Relaxed structures: Fm-3m TiN(100) on F-43m TiNiSn(110)

8 cells of TiN(100) on 3 of TiNiSn(110), with [011] along [001]; the film is strained by +4.4% and −1.6% in the plane and −0.4% along its normal. The learned potential PET-MAD placed the film on the substrate, for up to three pairs of terminations. DFT then relaxed up to 6 Å on each side of the interface, with the rest of the substrate held and the rest of the film rigid, and the same atoms of each slab alone.

The interface (48 N, 33 Ni, 33 Sn and 81 Ti atoms), relaxed in r2SCAN+rVV10:
195
Lattice="0 5.8931 0 -12.5012 0 0 0 0 48" pbc="T T F"
Sn -12.5 2.871 7.06
Sn -8.333 2.871 7.06
Sn -4.166 2.871 7.06
Ni -10.417 4.353 7.335
Ni -6.25 4.353 7.335
Ni -2.083 4.353 7.335
Ti -8.333 5.792 7.347
Ti -4.166 5.792 7.347
Ti 0.001 5.792 7.347
Sn -10.417 0.012 9.322
Sn -6.25 0.012 9.322
Sn -2.083 0.012 9.322
Ni -8.334 1.463 9.283
Ni -4.167 1.463 9.283
Ni 0 1.463 9.283
Ti -10.415 2.945 9.252
Ti -6.248 2.945 9.252
Ti -2.081 2.945 9.252
Ti -12.5 0.003 11.38
Ti -8.333 0.003 11.38
Ti -4.166 0.003 11.38
Sn -8.335 2.948 11.359
Sn -4.167 2.948 11.359
Sn 0 2.948 11.359
Ni -10.417 4.418 11.378
Ni -6.25 4.418 11.378
Ni -2.083 4.418 11.378
Sn -10.418 0 13.444
Sn -6.251 0 13.444
Sn -2.083 0 13.444
Ni -8.334 1.473 13.444
Ni -4.167 1.473 13.444
Ni 0 1.473 13.444
Ti -10.418 2.947 13.444
Ti -6.251 2.947 13.444
Ti -2.083 2.947 13.444
Ti -8.334 0 15.527
Ti -4.167 0 15.527
Ti 0 0 15.527
Sn -8.334 2.947 15.527
Sn -4.167 2.947 15.527
Sn 0 2.947 15.527
Ni -10.418 4.42 15.527
Ni -6.251 4.42 15.527
Ni -2.083 4.42 15.527
Sn -10.418 0 17.611
Sn -6.251 0 17.611
Sn -2.083 0 17.611
Ni -8.334 1.473 17.611
Ni -4.167 1.473 17.611
Ni 0 1.473 17.611
Ti -10.418 2.947 17.611
Ti -6.251 2.947 17.611
Ti -2.083 2.947 17.611
Ti -8.334 0 19.694
Ti -4.167 0 19.694
Ti 0 0 19.694
Sn -8.334 2.947 19.694
Sn -4.167 2.947 19.694
Sn 0 2.947 19.694
Ni -10.418 4.42 19.694
Ni -6.251 4.42 19.694
Ni -2.083 4.42 19.694
Sn -10.418 0 21.778
Sn -6.251 0 21.778
Sn -2.083 0 21.778
Ni -8.334 1.473 21.778
Ni -4.167 1.473 21.778
Ni 0 1.473 21.778
Ti -10.418 2.947 21.778
Ti -6.251 2.947 21.778
Ti -2.083 2.947 21.778
Sn -4.161 2.947 23.847
Sn -0.007 2.947 23.847
Sn -8.334 2.952 23.844
Ni -10.429 4.407 23.836
Ni -6.24 4.407 23.837
Ti -8.334 5.886 23.838
Ti -4.14 0.001 23.887
Ti -0.028 0.001 23.887
Ni -2.084 4.44 23.895
Sn -10.4 0.001 25.89
Sn -6.269 0.002 25.89
Ni -8.335 1.439 25.876
Ni -4.166 1.465 25.925
Ni -0.002 1.466 25.925
Ti -10.424 2.914 25.902
Ti -6.245 2.915 25.902
Ti -2.084 2.942 25.883
Sn -2.084 5.883 26.106
Ni -10.316 4.341 27.847
Ni -6.354 4.341 27.847
Sn -8.335 2.781 28.015
Sn -4.112 2.954 27.953
Sn -0.057 2.954 27.953
Ti -8.335 5.733 28.174
Ti -12.115 5.829 28.246
Ti -4.555 5.83 28.246
Ni -2.084 4.756 28.388
N -2.086 5.749 30.271
N -11.573 5.803 30.307
N -8.336 5.784 30.271
N -5.1 5.803 30.307
Ti -9.955 4.281 30.363
Ti -6.719 4.281 30.364
Ti -9.926 1.399 30.462
Ti -6.747 1.398 30.462
Ti -3.607 1.415 30.521
Ti -0.566 1.415 30.521
N -11.434 2.825 30.533
N -8.336 2.844 30.492
N -5.239 2.825 30.533
N -2.086 2.802 30.534
Ti -3.613 4.248 30.528
Ti -0.558 4.247 30.528
Ti -8.336 5.764 32.436
N -9.895 1.345 32.47
N -6.778 1.345 32.47
N -3.65 1.347 32.535
N -0.522 1.347 32.535
Ti -8.337 2.844 32.52
N -9.905 4.324 32.475
N -6.768 4.323 32.475
N -3.646 4.31 32.542
N -0.526 4.31 32.542
Ti -11.466 5.777 32.472
Ti -5.207 5.777 32.472
Ti -2.086 5.771 32.537
Ti -11.454 2.836 32.551
Ti -5.219 2.836 32.551
Ti -2.086 2.83 32.579
Ti -9.892 1.359 34.587
Ti -6.78 1.359 34.588
Ti -3.653 1.359 34.613
Ti -0.518 1.359 34.613
N -11.452 2.835 34.645
N -8.336 2.839 34.627
N -5.22 2.835 34.645
Ti -9.888 4.309 34.605
Ti -6.784 4.309 34.605
Ti -3.659 4.307 34.606
Ti -0.512 4.306 34.606
N -11.455 5.78 34.615
N -8.336 5.778 34.598
N -5.218 5.78 34.615
N -2.085 5.777 34.63
N -2.086 2.83 34.658
N -9.897 1.359 36.702
N -6.772 1.359 36.702
N -3.646 1.359 36.702
N -0.521 1.359 36.702
Ti -11.463 2.833 36.726
Ti -8.338 2.833 36.726
Ti -5.212 2.833 36.726
Ti -2.087 2.833 36.726
N -9.897 4.306 36.702
N -6.772 4.306 36.702
N -3.646 4.306 36.702
N -0.521 4.306 36.702
Ti -11.463 5.78 36.726
Ti -8.338 5.78 36.726
Ti -5.212 5.78 36.726
Ti -2.087 5.78 36.726
Ti -9.899 1.359 38.799
Ti -6.773 1.359 38.799
Ti -3.648 1.359 38.799
Ti -0.523 1.359 38.799
N -11.459 2.832 38.818
N -8.334 2.832 38.818
N -5.209 2.832 38.818
N -2.083 2.832 38.818
Ti -9.899 4.305 38.799
Ti -6.773 4.305 38.799
Ti -3.648 4.305 38.799
Ti -0.523 4.305 38.799
N -11.459 5.779 38.818
N -8.334 5.779 38.818
N -5.209 5.779 38.818
N -2.083 5.779 38.818
Ti -11.459 2.832 40.785
Ti -8.334 2.832 40.785
Ti -5.209 2.832 40.785
Ti -2.083 2.832 40.785
Ti -11.459 5.778 40.785
Ti -8.334 5.778 40.785
Ti -5.209 5.778 40.785
Ti -2.083 5.778 40.785
N -9.894 1.36 40.949
N -6.769 1.36 40.949
N -3.644 1.36 40.949
N -0.518 1.36 40.949
N -9.894 4.306 40.949
N -6.769 4.306 40.949
N -3.644 4.306 40.949
N -0.518 4.306 40.949

The strained slab of Fm-3m TiN(100) alone (48 N and 48 Ti atoms), relaxed in r2SCAN+rVV10:
96
Lattice="0 5.8931 0 -12.5012 0 0 0 0 24" pbc="T T F"
N -11.461 2.821 6.726
N -8.336 2.821 6.726
N -5.211 2.821 6.726
N -2.086 2.821 6.726
N -11.461 5.767 6.726
N -8.336 5.768 6.726
N -5.211 5.767 6.726
N -2.086 5.768 6.726
Ti -9.899 1.347 6.883
Ti -6.774 1.347 6.883
Ti -3.649 1.347 6.883
Ti -0.524 1.347 6.882
Ti -9.9 4.294 6.883
Ti -6.774 4.294 6.883
Ti -3.648 4.294 6.883
Ti -0.523 4.294 6.882
N -9.899 1.348 8.845
N -6.774 1.347 8.845
N -3.649 1.347 8.845
N -0.523 1.347 8.845
N -9.899 4.294 8.845
N -6.774 4.294 8.845
N -3.649 4.294 8.845
N -0.523 4.294 8.845
Ti -11.462 2.821 8.88
Ti -8.336 2.821 8.88
Ti -5.212 2.821 8.88
Ti -2.086 2.821 8.88
Ti -11.462 5.767 8.88
Ti -8.336 5.767 8.88
Ti -5.212 5.767 8.88
Ti -2.086 5.767 8.88
Ti -9.899 1.348 10.931
Ti -6.774 1.348 10.932
Ti -3.648 1.348 10.931
Ti -0.523 1.347 10.931
Ti -9.899 4.294 10.931
Ti -6.774 4.294 10.932
Ti -3.648 4.294 10.931
Ti -0.523 4.294 10.932
N -11.461 2.821 10.976
N -8.336 2.821 10.977
N -5.211 2.821 10.976
N -2.085 2.821 10.977
N -11.461 5.768 10.976
N -8.336 5.768 10.976
N -5.211 5.768 10.976
N -2.086 5.768 10.976
N -9.897 1.348 13.039
N -6.772 1.348 13.039
N -3.647 1.348 13.039
N -0.521 1.348 13.039
N -9.897 4.294 13.039
N -6.772 4.294 13.039
N -3.647 4.294 13.039
N -0.521 4.294 13.039
Ti -11.463 2.822 13.064
Ti -8.338 2.822 13.064
Ti -5.213 2.822 13.064
Ti -2.087 2.822 13.064
Ti -11.463 5.768 13.064
Ti -8.338 5.768 13.064
Ti -5.213 5.768 13.064
Ti -2.087 5.768 13.064
Ti -9.899 1.347 15.137
Ti -6.774 1.347 15.137
Ti -3.648 1.347 15.137
Ti -0.523 1.347 15.137
Ti -9.899 4.294 15.137
Ti -6.774 4.294 15.137
Ti -3.648 4.294 15.137
Ti -0.523 4.294 15.137
N -11.46 2.821 15.156
N -8.334 2.821 15.156
N -5.209 2.821 15.156
N -2.084 2.821 15.156
N -11.46 5.767 15.156
N -8.334 5.767 15.156
N -5.209 5.767 15.156
N -2.084 5.767 15.156
Ti -11.46 2.82 17.122
Ti -8.334 2.82 17.122
Ti -5.209 2.82 17.122
Ti -2.084 2.82 17.122
Ti -11.46 5.766 17.122
Ti -8.334 5.766 17.122
Ti -5.209 5.766 17.122
Ti -2.084 5.766 17.122
N -9.895 1.348 17.287
N -6.769 1.348 17.287
N -3.644 1.348 17.287
N -0.519 1.348 17.287
N -9.895 4.295 17.287
N -6.769 4.295 17.287
N -3.644 4.295 17.287
N -0.519 4.295 17.287
